Relaxed structures from a DFT study of the etch step (*O)(*Si)(*SiH)SiF + HF(g) → (*Si)(*SiH)SiF2···*OH (HF adding across the Si-O back bond; O inserted in one of its back bonds) on Si(100)-(2×1), with one H on each dimer atom

They can include metastable forms, forms that only their symmetry keeps from distorting, and reference structures, such as a clean host or a free molecule. Many lattices were held, and may come from another functional. Learned potentials proposed many of the starting structures, and made any amorphous part.

A slab (2 F, 24 H, 1 O and 56 Si atoms), relaxed in r2SCAN+rVV10 with the first 32 atoms held:
83
Lattice="10.8715 0 0 0 10.8715 0 0 0 25" pbc="T T F"
H 0.806 0.806 6.005
H 6.239 0.804 6
H 1.912 1.912 6.005
H 7.35 1.914 6
H 3.524 3.524 6.005
H 8.957 3.522 6
H 4.63 4.63 6.005
H 10.068 4.632 6
H 0.804 6.239 6
H 6.242 6.242 6.005
H 7.348 7.348 6.005
H 1.914 7.35 6
H 3.522 8.957 6
H 8.959 8.959 6.005
H 4.632 10.068 6
H 10.066 10.066 6.005
Si 0 0 6.928
Si 5.436 0 6.928
Si 2.718 2.718 6.928
Si 8.154 2.718 6.928
Si 0 5.436 6.928
Si 5.436 5.436 6.928
Si 2.718 8.154 6.928
Si 8.154 8.154 6.928
Si 4.077 1.359 8.287
Si 9.513 1.359 8.287
Si 1.359 4.077 8.287
Si 6.795 4.077 8.287
Si 4.077 6.795 8.287
Si 9.513 6.795 8.287
Si 1.359 9.513 8.287
Si 6.795 9.513 8.287
Si 8.13 0.022 9.638
Si 5.456 2.692 9.639
Si 10.864 2.734 9.637
Si 8.155 5.423 9.628
Si 2.696 5.457 9.641
Si 0.032 8.124 9.636
Si 5.407 8.18 9.648
Si 2.741 10.857 9.67
Si 4.102 4.099 10.913
Si 6.784 6.795 10.923
Si 9.525 9.512 10.896
Si 1.379 1.4 10.967
Si 9.486 4.058 11.021
Si 6.778 1.344 11.074
Si 1.374 6.8 11.082
Si 4.061 9.488 11.109
Si 8.151 8.169 12.207
Si 0.024 10.846 12.221
Si 2.776 2.787 12.297
Si 5.441 5.434 12.257
Si 8.167 2.696 12.437
Si 10.794 5.457 12.396
Si 2.756 8.084 12.542
Si 5.418 10.869 12.492
Si 1.212 3.942 13.634
Si 9.533 1.204 13.674
Si 6.789 4.143 13.685
Si 9.427 6.888 13.698
Si 6.847 9.406 13.708
Si 1.31 9.572 13.722
Si 4.029 1.464 13.778
Si 4.129 6.572 13.823
Si 2.207 0.509 14.947
Si 0.422 2.119 14.888
Si 7.667 5.942 14.923
Si 5.934 7.615 14.919
Si 10.374 8.657 14.927
Si 8.629 10.316 14.93
Si 5.162 3.133 15.01
O 1.824 4.935 15.02
Si 3.575 4.842 15.609
H 1.302 4.64 15.792
H 0.063 2.634 16.247
H 5.718 2.569 16.276
H 8.071 5.553 16.307
H 5.632 8.036 16.315
H 10.736 8.256 16.319
H 8.276 10.731 16.319
H 2.534 0.16 16.359
F 2.941 3.759 16.718
F 3.85 5.955 16.741

A slab (2 F, 24 H, 1 O and 56 Si atoms), relaxed in r2SCAN+rVV10 with the first 32 atoms held:
83
Lattice="10.8715 0 0 0 10.8715 0 0 0 25" pbc="T T F"
H 0.806 0.806 6.005
H 6.239 0.804 6
H 1.912 1.912 6.005
H 7.35 1.914 6
H 3.524 3.524 6.005
H 8.957 3.522 6
H 4.63 4.63 6.005
H 10.068 4.632 6
H 0.804 6.239 6
H 6.242 6.242 6.005
H 7.348 7.348 6.005
H 1.914 7.35 6
H 3.522 8.957 6
H 8.959 8.959 6.005
H 4.632 10.068 6
H 10.066 10.066 6.005
Si 0 0 6.928
Si 5.436 0 6.928
Si 2.718 2.718 6.928
Si 8.154 2.718 6.928
Si 0 5.436 6.928
Si 5.436 5.436 6.928
Si 2.718 8.154 6.928
Si 8.154 8.154 6.928
Si 4.077 1.359 8.287
Si 9.513 1.359 8.287
Si 1.359 4.077 8.287
Si 6.795 4.077 8.287
Si 4.077 6.795 8.287
Si 9.513 6.795 8.287
Si 1.359 9.513 8.287
Si 6.795 9.513 8.287
Si 8.126 0.024 9.639
Si 5.448 2.698 9.643
Si 10.859 2.737 9.641
Si 8.177 5.413 9.631
Si 2.697 5.456 9.644
Si 0.03 8.119 9.636
Si 5.409 8.181 9.644
Si 2.736 10.862 9.654
Si 4.075 4.082 10.93
Si 6.802 6.796 10.903
Si 9.519 9.505 10.89
Si 1.372 1.387 10.951
Si 6.775 1.354 11.075
Si 9.51 4.068 11.056
Si 1.359 6.78 11.087
Si 4.07 9.517 11.088
Si 5.468 5.423 12.22
Si 8.155 8.163 12.211
Si 0.01 10.847 12.206
Si 2.72 2.769 12.302
Si 8.158 2.704 12.445
Si 5.412 0.015 12.501
Si 10.841 5.429 12.473
Si 2.713 8.148 12.483
Si 9.528 1.205 13.657
Si 6.768 4.143 13.705
Si 4.223 6.756 13.682
Si 9.433 6.885 13.703
Si 6.869 9.438 13.701
Si 1.287 9.587 13.722
Si 3.992 1.463 13.779
Si 1.258 3.919 13.775
Si 0.377 2.088 14.923
Si 7.67 5.945 14.93
Si 5.986 7.661 14.925
Si 10.366 8.658 14.934
Si 8.64 10.333 14.928
Si 2.183 0.5 14.969
Si 5.065 3.184 14.997
O 2.033 4.691 15.052
Si 3.626 5.089 15.202
H 10.823 2.516 16.287
H 5.545 2.75 16.339
H 8.052 5.568 16.322
H 5.576 8.035 16.307
H 10.736 8.271 16.325
H 8.273 10.754 16.31
H 2.532 0.103 16.36
H 2.017 3.69 16.735
F 3.742 5.661 16.693
F 2.47 3.028 17.214

A slab (2 F, 24 H, 1 O and 56 Si atoms), relaxed in r2SCAN+rVV10 with the first 32 atoms held:
83
Lattice="10.8715 0 0 0 10.8715 0 0 0 25" pbc="T T F"
H 0.806 0.806 6.005
H 6.239 0.804 6
H 1.912 1.912 6.005
H 7.35 1.914 6
H 3.524 3.524 6.005
H 8.957 3.522 6
H 4.63 4.63 6.005
H 10.068 4.632 6
H 0.804 6.239 6
H 6.242 6.242 6.005
H 7.348 7.348 6.005
H 1.914 7.35 6
H 3.522 8.957 6
H 8.959 8.959 6.005
H 4.632 10.068 6
H 10.066 10.066 6.005
Si 0 0 6.928
Si 5.436 0 6.928
Si 2.718 2.718 6.928
Si 8.154 2.718 6.928
Si 0 5.436 6.928
Si 5.436 5.436 6.928
Si 2.718 8.154 6.928
Si 8.154 8.154 6.928
Si 4.077 1.359 8.287
Si 9.513 1.359 8.287
Si 1.359 4.077 8.287
Si 6.795 4.077 8.287
Si 4.077 6.795 8.287
Si 9.513 6.795 8.287
Si 1.359 9.513 8.287
Si 6.795 9.513 8.287
Si 8.128 0.023 9.641
Si 5.451 2.699 9.646
Si 10.857 2.736 9.638
Si 8.169 5.416 9.628
Si 2.698 5.457 9.644
Si 0.033 8.121 9.64
Si 5.409 8.18 9.644
Si 2.738 10.858 9.652
Si 1.37 1.381 10.942
Si 4.077 4.087 10.932
Si 6.799 6.799 10.908
Si 9.522 9.509 10.897
Si 9.496 4.066 11.044
Si 6.781 1.354 11.079
Si 1.364 6.781 11.091
Si 4.07 9.512 11.091
Si 5.464 5.431 12.234
Si 8.157 8.165 12.214
Si 0.013 10.853 12.216
Si 2.715 2.762 12.283
Si 10.827 5.423 12.446
Si 5.417 0.012 12.498
Si 8.165 2.702 12.454
Si 2.72 8.145 12.499
Si 9.555 1.225 13.683
Si 1.249 3.924 13.734
Si 6.771 4.146 13.707
Si 4.249 6.777 13.72
Si 9.442 6.882 13.698
Si 6.885 9.452 13.705
Si 1.293 9.592 13.728
Si 3.99 1.459 13.762
Si 0.41 2.119 14.95
O 2.024 4.779 14.928
Si 7.685 5.942 14.932
Si 6.021 7.676 14.94
Si 10.372 8.656 14.932
Si 8.657 10.343 14.931
Si 2.192 0.509 14.969
Si 5.057 3.179 14.979
Si 3.605 5.075 15.178
H 0.008 2.547 16.319
H 5.525 2.752 16.329
H 8.073 5.561 16.322
H 5.614 8.042 16.327
H 10.739 8.266 16.324
H 8.283 10.747 16.318
H 2.559 0.116 16.358
F 3.658 5.516 16.743
F 2.751 3.086 17.495
H 2.977 3.986 17.57

A slab (2 F, 24 H, 1 O and 56 Si atoms), relaxed in r2SCAN+rVV10 with the first 32 atoms held:
83
Lattice="10.8715 0 0 0 10.8715 0 0 0 25" pbc="T T F"
H 0.806 0.806 6.006
H 6.239 0.804 6
H 1.912 1.912 6.006
H 7.35 1.914 6
H 3.524 3.524 6.006
H 8.957 3.522 6
H 4.63 4.63 6.006
H 10.068 4.632 6
H 0.804 6.239 6
H 6.242 6.242 6.006
H 7.348 7.348 6.006
H 1.914 7.35 6
H 3.522 8.957 6
H 8.959 8.959 6.006
H 4.632 10.068 6
H 10.066 10.066 6.006
Si 0 0 6.928
Si 5.436 0 6.928
Si 2.718 2.718 6.928
Si 8.154 2.718 6.928
Si 0 5.436 6.928
Si 5.436 5.436 6.928
Si 2.718 8.154 6.928
Si 8.154 8.154 6.928
Si 4.077 1.359 8.287
Si 9.513 1.359 8.287
Si 1.359 4.077 8.287
Si 6.795 4.077 8.287
Si 4.077 6.795 8.287
Si 9.513 6.795 8.287
Si 1.359 9.513 8.287
Si 6.795 9.513 8.287
Si 8.129 0.028 9.638
Si 5.454 2.707 9.644
Si 10.854 2.736 9.636
Si 8.149 5.424 9.631
Si 2.703 5.457 9.643
Si 0.043 8.122 9.637
Si 5.41 8.173 9.651
Si 2.744 10.844 9.659
Si 1.373 1.378 10.934
Si 4.1 4.11 10.935
Si 6.778 6.789 10.941
Si 9.531 9.512 10.881
Si 9.471 4.06 11.026
Si 6.781 1.364 11.072
Si 1.38 6.786 11.089
Si 4.07 9.487 11.109
Si 8.173 8.168 12.194
Si 0.015 10.854 12.212
Si 2.757 2.749 12.252
Si 5.441 5.438 12.31
Si 10.81 5.427 12.39
Si 5.425 0.012 12.475
Si 8.147 2.716 12.467
Si 2.743 8.103 12.55
Si 1.247 3.905 13.612
Si 9.554 1.233 13.674
Si 3.999 1.444 13.749
Si 9.446 6.872 13.675
Si 6.915 9.479 13.665
Si 1.289 9.575 13.718
Si 6.754 4.137 13.761
Si 4.248 6.754 13.864
O 2.037 4.849 14.796
Si 2.195 0.496 14.939
Si 0.436 2.13 14.892
Si 7.7 5.967 14.937
Si 6.076 7.742 14.933
Si 10.368 8.648 14.917
Si 8.668 10.351 14.922
Si 5.055 3.097 15.039
H 1.496 5.023 15.579
Si 3.972 5.15 15.62
H 2.553 0.138 16.342
H 5.619 2.527 16.299
H 0.079 2.63 16.256
H 8.142 5.619 16.316
H 5.736 8.184 16.313
H 10.739 8.252 16.308
H 8.28 10.742 16.308
F 5.312 5.54 16.506
F 2.981 5.349 16.89
